Relaxed surfaces of Hf3As4Ge2 (Pnma)

Miller indices refer to the conventional cell with roughly a = 6.8 Å, b = 11.1 Å, c = 9.0 Å. A slab's termination, or an adsorbate's site, needn't be the most stable one. Unless it was free, the lattice is the bulk crystal's, which may come from another functional.

A (001) slab (32 As, 16 Ge and 24 Hf atoms), relaxed in r2SCAN+rVV10:
72
Lattice="6.6693 0 0 0 10.8666 0 0 0 32.5134" pbc="T T F"
As 3.711 2.717 6.485
Ge 2.925 0.579 7.49
Ge 2.925 4.855 7.49
As 0.551 0.881 8.371
As 0.551 4.552 8.371
As 0.461 8.15 8.387
Hf 5.232 2.717 8.668
Hf 5.212 6.377 8.755
Hf 5.212 9.923 8.755
As 3.636 8.15 9.775
As 3.764 0.91 10.013
As 3.764 4.524 10.013
Hf 1.744 2.717 10.162
Hf 1.698 6.343 10.151
Hf 1.698 9.957 10.151
Ge 5.82 6.306 11.348
Ge 5.82 9.994 11.348
As 5.92 2.717 11.377
As 0.675 8.15 12.043
Ge 0.815 0.876 12.095
Ge 0.815 4.557 12.095
As 2.73 2.717 12.973
As 2.756 6.303 12.976
As 2.756 9.996 12.976
Hf 4.879 0.913 13.247
Hf 4.879 4.52 13.247
Hf 4.824 8.15 13.252
Hf 1.503 8.15 14.699
Hf 1.559 0.914 14.759
Hf 1.559 4.519 14.759
As 6.082 6.304 14.919
As 6.082 9.996 14.919
As 6.053 2.717 14.968
Ge 4.169 0.893 15.892
Ge 4.169 4.541 15.892
As 4.052 8.15 15.889
As 2.617 2.717 16.625
Ge 2.5 6.326 16.622
Ge 2.5 9.974 16.622
As 0.616 8.15 17.546
As 0.587 0.871 17.594
As 0.587 4.563 17.594
Hf 5.166 2.717 17.814
Hf 5.11 6.348 17.755
Hf 5.11 9.952 17.755
Hf 1.845 2.717 19.261
Hf 1.79 6.347 19.266
Hf 1.79 9.953 19.266
As 3.913 0.87 19.538
As 3.913 4.563 19.538
As 3.939 8.15 19.541
Ge 5.855 6.309 20.418
Ge 5.855 9.991 20.418
As 5.994 2.717 20.471
As 0.75 8.15 21.136
Ge 0.849 0.873 21.166
Ge 0.849 4.56 21.166
Hf 4.971 0.91 22.362
Hf 4.971 4.523 22.362
Hf 4.925 8.15 22.351
As 2.905 6.343 22.5
As 2.905 9.957 22.5
As 3.034 2.717 22.738
Hf 1.457 0.943 23.758
Hf 1.457 4.49 23.758
Hf 1.437 8.15 23.845
As 6.208 2.717 24.127
As 6.118 6.314 24.142
As 6.118 9.986 24.142
Ge 3.744 6.012 25.023
Ge 3.744 10.288 25.023
As 2.958 8.15 26.029

A (102) slab (48 As, 24 Ge and 36 Hf atoms), relaxed in r2SCAN+rVV10:
108
Lattice="10.8666 0 0 0 16.1645 0 0 0 26.1045" pbc="T T F"
Ge 6.352 1.373 6.93
Ge 9.948 1.373 6.93
As 2.717 1.066 7.299
As 0.943 2.643 7.904
As 4.49 2.643 7.904
As 8.15 2.706 8.018
As 0.9 6.553 8.173
As 4.534 6.553 8.173
As 8.15 6.588 8.18
Ge 0.851 10.4 8.19
Ge 4.582 10.4 8.19
As 8.15 10.384 8.323
Hf 2.717 4.736 8.972
Hf 6.376 4.778 9.029
Hf 9.924 4.778 9.029
As 6.317 14.845 9.025
As 9.983 14.845 9.025
Hf 2.717 8.162 9.443
Hf 6.325 8.221 9.409
Hf 9.975 8.221 9.409
Hf 0.903 12.926 9.492
Hf 4.53 12.926 9.492
Hf 8.15 12.955 9.484
Hf 0.957 0.527 9.655
Hf 4.477 0.527 9.655
Hf 8.15 0.514 9.718
As 2.717 10.862 9.793
Ge 6.323 10.925 9.942
Ge 9.977 10.925 9.942
As 2.717 14.722 9.957
As 6.307 2.308 10.729
As 9.993 2.308 10.729
As 2.717 2.382 10.762
Ge 0.882 4.425 11.057
Ge 4.552 4.425 11.057
As 8.15 4.524 11.143
As 2.717 6.137 11.309
Ge 6.328 6.255 11.364
Ge 9.972 6.255 11.364
As 8.15 8.326 11.515
As 0.869 8.367 11.526
As 4.565 8.367 11.526
As 0.851 12.13 12.016
As 4.582 12.13 12.016
As 8.15 12.183 12.012
Ge 0.87 15.734 12.251
Ge 4.563 15.734 12.251
As 8.15 15.793 12.339
Hf 2.717 10.122 12.599
Hf 6.361 10.127 12.678
Hf 9.939 10.127 12.678
Hf 0.902 2.359 12.838
Hf 4.531 2.359 12.838
Hf 8.15 2.411 12.885
Hf 2.717 13.753 13.22
Hf 6.335 13.806 13.267
Hf 9.965 13.806 13.267
Hf 0.928 6.037 13.427
Hf 4.505 6.037 13.427
Hf 8.15 6.043 13.505
As 2.717 0.372 13.765
Ge 6.304 0.43 13.854
Ge 9.996 0.43 13.854
As 2.717 3.982 14.093
As 6.285 4.035 14.088
As 10.015 4.035 14.088
As 2.717 7.839 14.59
As 6.302 7.798 14.578
As 9.998 7.798 14.578
Ge 0.895 9.909 14.741
Ge 4.538 9.909 14.741
As 8.15 10.027 14.796
As 2.717 11.64 14.962
Ge 6.315 11.74 15.047
Ge 9.985 11.74 15.047
As 8.15 13.782 15.342
As 0.874 13.857 15.375
As 4.559 13.857 15.375
As 8.15 1.442 16.148
Ge 0.889 5.24 16.163
Ge 4.544 5.24 16.163
As 8.15 5.302 16.311
Hf 6.39 15.637 16.45
Hf 9.91 15.637 16.45
Hf 2.717 15.651 16.387
Hf 2.717 3.21 16.621
Hf 6.337 3.238 16.612
Hf 9.963 3.238 16.612
Hf 0.892 7.944 16.696
Hf 4.542 7.944 16.696
Hf 8.15 8.002 16.661
As 0.883 1.319 17.08
As 4.55 1.319 17.08
Hf 0.942 11.386 17.075
Hf 4.491 11.386 17.075
Hf 8.15 11.429 17.133
As 2.717 5.781 17.782
Ge 6.285 5.764 17.915
Ge 10.015 5.764 17.915
As 2.717 9.576 17.924
As 6.333 9.612 17.931
As 9.967 9.612 17.931
As 2.717 13.459 18.086
As 6.377 13.522 18.2
As 9.923 13.522 18.2
As 8.15 15.098 18.805
Ge 0.918 14.792 19.175
Ge 4.515 14.792 19.175

A (101) slab (32 As, 16 Ge and 24 Hf atoms), relaxed in r2SCAN+rVV10:
72
Lattice="10.8666 0 0 0 11.3072 0 0 0 25.2729" pbc="T T F"
As 0.899 3.942 7.54
As 4.534 3.942 7.54
As 8.15 3.934 7.523
Hf 2.717 2.103 7.899
Hf 6.338 2.089 7.899
Hf 9.962 2.089 7.899
As 2.717 10.658 8.529
As 6.329 10.543 8.557
As 9.97 10.543 8.557
Ge 0.889 7.374 8.825
Ge 4.544 7.374 8.825
As 8.15 7.301 8.909
Hf 2.717 5.077 9.335
Hf 6.341 5.107 9.296
Hf 9.959 5.107 9.296
Ge 0.885 0.837 9.547
Ge 4.548 0.837 9.547
As 8.15 0.915 9.583
As 2.717 2.529 10.456
Ge 6.323 2.595 10.506
Ge 9.976 2.595 10.506
As 2.717 7.506 10.549
Hf 0.906 9.648 10.595
Hf 4.528 9.648 10.595
Hf 8.15 9.672 10.562
Ge 6.326 7.515 10.668
Ge 9.974 7.515 10.668
As 8.15 4.387 11.295
As 0.869 4.494 11.312
As 4.564 4.494 11.312
Hf 0.913 1.556 12.308
Hf 4.52 1.556 12.308
Hf 8.15 1.517 12.351
As 2.717 10.792 12.395
As 6.315 10.782 12.36
As 9.985 10.782 12.36
Hf 2.717 5.856 12.922
As 0.882 7.898 12.912
As 4.552 7.898 12.912
As 8.15 7.889 12.877
Hf 6.346 5.817 12.965
Hf 9.954 5.817 12.965
As 6.302 2.879 13.96
As 9.997 2.879 13.96
As 2.717 2.986 13.977
Ge 0.893 11.165 14.605
Ge 4.54 11.165 14.605
Hf 2.717 9.009 14.711
Hf 6.339 9.033 14.678
Hf 9.961 9.033 14.678
As 8.15 11.174 14.723
Ge 0.89 4.778 14.767
Ge 4.543 4.778 14.767
As 8.15 4.844 14.817
As 2.717 6.458 15.69
Ge 6.318 6.537 15.726
Ge 9.982 6.537 15.726
Hf 8.15 2.296 15.938
Hf 0.908 2.266 15.977
Hf 4.526 2.266 15.977
Ge 6.322 0 16.448
Ge 9.977 0 16.448
As 2.717 0.073 16.364
As 8.15 8.022 16.744
As 0.896 8.137 16.716
As 4.537 8.137 16.716
Hf 0.905 5.285 17.374
Hf 4.529 5.285 17.374
Hf 8.15 5.271 17.374
As 2.717 3.439 17.75
As 6.333 3.432 17.733
As 9.967 3.432 17.733

A (121) slab (48 As, 24 Ge and 36 Hf atoms), relaxed in r2SCAN+rVV10:
108
Lattice="11.3072 0 0 -3.4397 15.3004 0 0 0 26.4346" pbc="T T F"
Ge 3.196 8.71 7.506
Ge 6.232 5.46 7.641
As 3.314 13.72 7.586
As 7.421 3.36 7.655
Hf 6.044 0.982 8.003
Hf 2.399 11.351 7.971
As 5.038 10.35 8.311
As 3.972 5.02 8.428
Ge 8.669 0.348 8.505
As 3.866 2.474 8.619
Hf 5.583 7.814 8.849
Hf 5.862 12.968 8.753
Ge 0.075 15.021 8.819
As -0.562 7.162 8.939
As 0.084 12.391 8.884
As 10.348 2.07 8.99
Hf 9.446 4.724 9.084
Hf -1.071 9.834 9.262
As 1.609 9.223 9.498
As 7.78 8.961 9.633
As -3.138 14.185 9.604
As 0.938 4.146 9.776
Hf 2.195 6.588 9.838
Ge 7.986 11.476 9.802
Hf 1.516 1.431 9.954
Hf 6.159 3.549 10.21
As 7.369 6.041 10.202
Hf 2.183 13.673 10.278
As 6.926 0.852 10.409
Ge 3.062 11.052 10.5
Ge 8.803 2.848 10.968
Hf 5.624 10.313 11.142
As 4.91 13.039 11.092
Hf 9.709 0.204 11.184
As 4.361 7.777 11.155
Ge 3.745 2.491 11.271
Ge 4.039 5.06 11.294
Hf -1.213 12.503 11.423
As 0.03 15.046 11.41
Hf 9.464 7.392 11.476
Ge -0.877 4.714 11.596
As -0.459 9.812 11.754
As 0.964 6.717 12.269
Hf 2.333 9.158 12.341
Ge 1.401 11.791 12.25
Hf 1.695 4.051 12.424
Ge 7.727 11.424 12.422
As 0.498 1.524 12.459
As 7.972 13.917 12.614
Hf 6.223 6.141 12.693
Hf 5.545 0.962 12.841
As 6.888 3.387 12.845
As 7.36 8.708 12.777
As 2.924 13.604 13.008
As 8.877 5.488 13.427
As 8.353 0.404 13.59
Hf 9.696 2.829 13.594
As 4.441 10.384 13.657
Hf 5.579 12.951 13.741
As 3.829 5.175 13.821
As 3.436 2.267 13.975
Ge 4.074 7.668 14.012
Hf -1.201 15.041 14.01
Hf -1.839 9.934 14.093
Ge -0.907 7.301 14.184
As -0.47 12.375 14.166
As 0.953 9.28 14.681
Ge 1.371 14.378 14.839
As 0.464 4.046 15.025
Hf 1.707 6.589 15.011
Hf 2.337 11.7 14.959
Ge 7.763 14.032 15.14
Ge 0.189 1.301 15.164
Hf 5.532 3.588 15.25
As 6.891 6.053 15.342
Hf 6.177 8.779 15.292
As 7.441 11.315 15.279
Ge 6.438 0.943 15.467
Ge 8.739 8.04 15.934
As 8.315 2.94 16.025
Hf 9.082 0.242 16.224
Hf 9.618 5.419 16.157
As 4.432 13.051 16.233
Hf 2.418 2.361 16.481
Ge 3.815 7.616 16.633
Hf -1.701 12.504 16.596
As -0.444 14.946 16.659
As 3.632 4.907 16.831
As 4.021 10.13 16.802
As -1.115 9.869 16.937
Hf 1.565 9.257 17.173
As 4.893 1.721 17.444
Hf 2.355 14.367 17.351
As 1.056 11.93 17.495
Ge 0.419 4.07 17.615
As 0.41 6.701 17.55
Hf 6.219 11.278 17.586
Hf 5.939 6.123 17.682
As 0.068 1.317 17.815
Ge 6.571 3.443 17.929
As 7.829 14.072 18.007
As 6.763 8.742 18.123
Hf 9.197 2.809 18.431
Hf 9.402 7.741 18.463
As 7.82 0.432 18.78
As 8.487 5.372 18.848
Ge 5.569 13.632 18.793
Ge 8.605 10.382 18.929

A (110) slab (32 As, 16 Ge and 24 Hf atoms), relaxed in r2SCAN+rVV10:
72
Lattice="9.1309 0 0 0 12.75 0 0 0 26.2549" pbc="T T F"
As 7.708 0.238 7.501
Ge 3.985 0.44 7.773
As 8.675 10.694 8.074
Hf 5.927 10.985 8.054
As 6.283 8.254 8.239
As 3.207 10.72 8.157
Hf 1.348 12.698 8.355
Ge 0.623 8.346 8.783
Ge 4.997 5.989 9.018
Hf 7.923 6.265 8.996
As 4.242 3.604 9.051
As 1.573 5.971 9.132
As 7.645 3.616 9.196
Hf 3.328 8.152 9.255
Hf 5.997 1.542 9.53
Ge 8.724 1.319 9.926
As 3.142 1.124 10.101
Hf 1.579 3.444 10.172
Hf 7.653 9.44 10.534
Ge 0.394 11.514 10.538
As 6.016 11.7 10.477
Hf 3.193 11.215 11.022
As 5.012 9.034 11.147
As 1.397 9.079 11.104
Hf 6 4.592 11.336
Ge 4.198 6.656 11.417
As 7.687 6.826 11.437
Ge 8.707 4.299 11.965
Hf 1.416 6.375 12
As 0.402 1.961 12.214
As 5.908 1.992 12.24
As 3.211 4.249 12.162
Hf 7.705 12.618 12.322
Hf 3.105 1.545 12.866
Ge 4.989 12.197 12.931
As 1.383 12.04 12.991
Ge 4.142 9.814 13.324
As 7.748 9.971 13.264
Hf 6.026 7.717 13.389
Hf 1.426 9.394 13.933
As 3.223 7.27 14.015
As 8.729 7.3 14.041
As 5.92 5.012 14.093
Hf 7.715 2.886 14.255
Ge 0.424 4.963 14.29
As 1.443 2.435 14.818
Ge 4.933 2.605 14.838
Hf 3.131 4.669 14.919
As 4.119 0.228 15.108
As 7.733 0.182 15.151
Hf 5.938 10.796 15.233
Ge 8.737 10.497 15.717
Hf 1.478 12.571 15.721
As 3.115 10.311 15.778
Hf 7.552 5.818 16.083
As 5.989 8.137 16.154
Ge 0.407 7.943 16.329
Hf 3.134 7.719 16.725
Hf 5.803 1.109 17
As 7.557 3.29 17.123
As 1.486 5.646 17.059
Ge 4.134 3.272 17.237
As 4.889 5.658 17.204
Hf 1.208 2.997 17.259
Ge 8.508 0.916 17.472
Hf 7.783 9.313 17.9
As 2.848 1.007 18.016
As 5.924 11.291 18.098
Hf 3.204 11.027 18.201
As 0.456 11.317 18.181
Ge 5.145 8.822 18.482
As 1.423 9.023 18.754

A (111) slab (48 As, 24 Ge and 36 Hf atoms), relaxed in r2SCAN+rVV10:
108
Lattice="11.3072 0 0 3.9337 12.128 0 0 0 31.4427" pbc="T T F"
As 7.349 0.794 7.686
Hf 9.112 2.442 8.596
Hf 9.936 10.892 8.619
As 3.861 0.402 8.838
As 7.394 4.323 9.129
As 10.69 8.279 9.121
As 10.408 0.063 9.218
As 11.939 2.104 9.223
Ge 12.502 10.251 9.221
Ge 7.481 10.081 9.784
Hf 6.165 1.894 9.936
Hf 9.379 5.934 10.128
Ge 3.894 3.666 10.343
Hf 13.292 7.894 10.379
Hf 5.464 11.822 10.416
As 4.192 9.359 10.744
As 7.388 7.538 10.767
Ge 10.404 3.399 10.869
As 12.194 5.418 10.903
Ge 8.732 1.381 10.98
As 10.823 11.509 10.985
Ge 3.749 1.249 11.227
Hf 6.267 5.105 11.514
Hf 9.54 9.078 11.62
Hf 1.64 2.937 11.901
Ge 4.078 6.851 11.862
Hf 13.616 11.063 11.902
As 7.414 10.748 12.299
As 6.858 2.547 12.497
As 8.825 4.7 12.491
Ge 10.453 6.617 12.545
As 12.284 8.694 12.559
As 0.461 0.578 12.673
As 3.802 4.446 12.727
Hf 6.195 8.319 13.079
Hf 5.525 0.226 13.263
Hf 9.717 2.211 13.418
Hf 13.004 6.146 13.493
As 4.04 10.024 13.749
As 3.409 1.835 13.936
As 6.853 5.843 14.136
Ge 8.76 7.884 14.115
As 12.318 12.012 14.124
As 10.3 9.868 14.219
As 11.815 3.75 14.334
Ge 3.803 7.618 14.401
Hf 6.167 11.567 14.735
Hf 5.506 3.488 14.786
Hf 9.708 5.426 15.025
Hf 12.93 9.438 15.086
Ge 11.466 1.225 15.349
As 3.421 5.133 15.595
Ge 6.486 0.997 15.73
As 8.31 3.073 15.742
As 6.931 9.055 15.701
Ge 8.755 11.131 15.713
As 11.82 6.995 15.847
Ge 3.775 10.903 16.093
Hf 2.311 2.69 16.357
Hf 5.533 6.702 16.417
Hf 9.073 0.561 16.707
Hf 9.735 8.64 16.656
Ge 11.438 4.51 17.042
As 3.426 8.378 17.109
As 4.94 2.26 17.224
As 2.923 0.116 17.318
Ge 6.481 4.244 17.328
As 8.388 6.285 17.307
As 11.832 10.293 17.506
As 11.201 2.104 17.693
Hf 2.237 5.982 17.95
Hf 5.524 9.917 18.025
Hf 9.716 11.902 18.18
Hf 9.046 3.809 18.364
As 11.439 7.682 18.715
As 14.78 11.55 18.77
As 2.957 3.434 18.883
Ge 4.788 5.511 18.898
As 8.383 9.581 18.945
As 6.416 7.428 18.952
As 7.827 1.38 19.144
Hf 1.625 1.065 19.541
Hf 13.601 9.191 19.541
Ge 11.163 5.277 19.58
Hf 5.701 3.05 19.823
Hf 8.974 7.023 19.929
Ge 11.492 10.879 20.215
As 4.418 0.619 20.458
As 3.047 6.71 20.539
Ge 6.509 10.747 20.462
Ge 4.837 8.729 20.573
As 11.049 2.769 20.699
As 7.853 4.59 20.676
Hf 9.777 0.306 21.027
Hf 1.949 4.234 21.063
Ge 11.347 8.462 21.1
Hf 5.862 6.194 21.314
Hf 9.076 10.233 21.506
Ge 7.76 2.047 21.659
Ge 2.738 1.877 22.222
As 3.302 10.023 22.22
As 4.833 12.065 22.224
As 4.551 3.849 22.322
As 7.847 7.805 22.313
As 11.38 11.726 22.605
Hf 5.305 1.236 22.824
Hf 6.129 9.685 22.846
As 7.892 11.334 23.757

A (120) slab (48 As, 24 Ge and 36 Hf atoms), relaxed in r2SCAN+rVV10:
108
Lattice="9.1309 0 0 0 17.2047 0 0 0 27.6626" pbc="T T F"
As 5.951 1.776 7.507
Ge 0.618 1.504 7.787
As 8.695 3.949 7.924
As 3.042 4.064 8.037
Hf 5.873 4.374 8.023
As 7.514 6.574 8.142
Hf 3.397 1.462 8.22
Ge 3.98 6.493 8.497
Ge 4.914 9.073 8.511
Hf 7.864 9.252 8.628
As 0.366 11.393 8.614
Hf 1.273 6.088 8.844
As 1.45 8.868 8.792
As 6.166 11.381 8.782
Ge 8.74 13.795 9.331
Hf 5.831 14.042 9.339
As 7.514 16.142 9.355
Ge 4.184 16.242 9.432
As 3.084 13.687 9.492
Hf 3.01 10.968 9.586
Hf 7.648 1.925 9.682
As 1.422 1.343 10.198
As 5.03 1.346 10.266
Hf 1.452 15.698 10.298
Ge 0.374 3.937 10.423
As 6.006 4.092 10.53
Hf 5.999 6.902 10.497
Hf 3.147 3.444 10.901
As 3.121 6.227 10.891
Ge 8.671 6.354 10.862
As 4.233 8.941 11.023
Hf 7.73 11.724 11.113
As 7.764 8.944 11.179
Ge 5.018 11.269 11.534
Hf 1.485 8.359 11.581
As 1.383 11.137 11.74
Ge 0.386 13.656 11.816
As 6.021 13.825 11.853
Hf 6.096 16.606 11.851
Hf 3.149 13.181 12.291
As 3.268 16.009 12.299
As 8.748 16.036 12.283
As 7.791 1.542 12.463
Ge 4.182 1.366 12.613
Hf 7.707 4.329 12.58
Hf 1.485 0.812 13.039
As 1.371 3.585 13.033
Ge 4.972 3.792 13.005
As 0.398 6.331 13.191
As 5.914 6.372 13.216
Hf 6.043 9.217 13.24
Hf 3.091 5.745 13.664
Ge 8.753 8.664 13.726
As 3.235 8.538 13.785
Ge 4.187 11.126 13.936
As 7.8 11.252 13.878
Hf 7.657 14.045 13.999
Hf 1.478 10.573 14.423
As 1.348 13.418 14.447
As 4.963 13.459 14.471
Hf 6.05 1.773 14.624
As 5.936 16.205 14.63
Ge 0.407 15.998 14.658
Ge 8.748 1.22 15.049
Hf 3.142 15.461 15.083
As 3.225 1.043 15.199
As 4.182 3.754 15.38
As 7.834 3.781 15.363
Hf 7.714 6.609 15.371
Hf 1.53 3.184 15.811
As 1.456 5.965 15.81
Ge 4.951 6.134 15.846
As 5.948 8.653 15.922
Ge 0.452 8.521 16.128
Hf 6.051 11.431 16.081
Hf 3.165 8.066 16.549
As 3.199 10.846 16.484
As 8.798 10.849 16.64
Ge 4.106 13.436 16.801
As 7.686 13.563 16.771
Hf 7.713 16.346 16.762
As 1.441 15.698 17.133
Hf 1.434 12.888 17.165
Ge 4.94 15.853 17.24
As 0.465 1.239 17.397
Hf 6.018 4.092 17.365
As 5.988 1.243 17.465
Hf 3.083 0.66 17.981
Hf 7.575 8.822 18.077
Ge 8.75 3.548 18.23
As 7.649 6.103 18.171
As 2.949 3.648 18.307
Hf 1.266 5.747 18.323
Ge 4.174 5.995 18.332
Hf 5.839 13.702 18.819
As 1.6 8.409 18.881
As 6.016 10.922 18.871
As 4.931 8.397 19.049
Hf 3.299 10.538 19.034
Ge 0.349 10.717 19.152
Ge 8.546 13.297 19.166
Hf 7.963 1.124 19.442
As 2.948 13.216 19.52
Hf 1.307 15.416 19.64
As 7.608 15.726 19.626
As 4.13 15.841 19.739
Ge 5.184 1.082 19.876
As 1.386 0.809 20.156
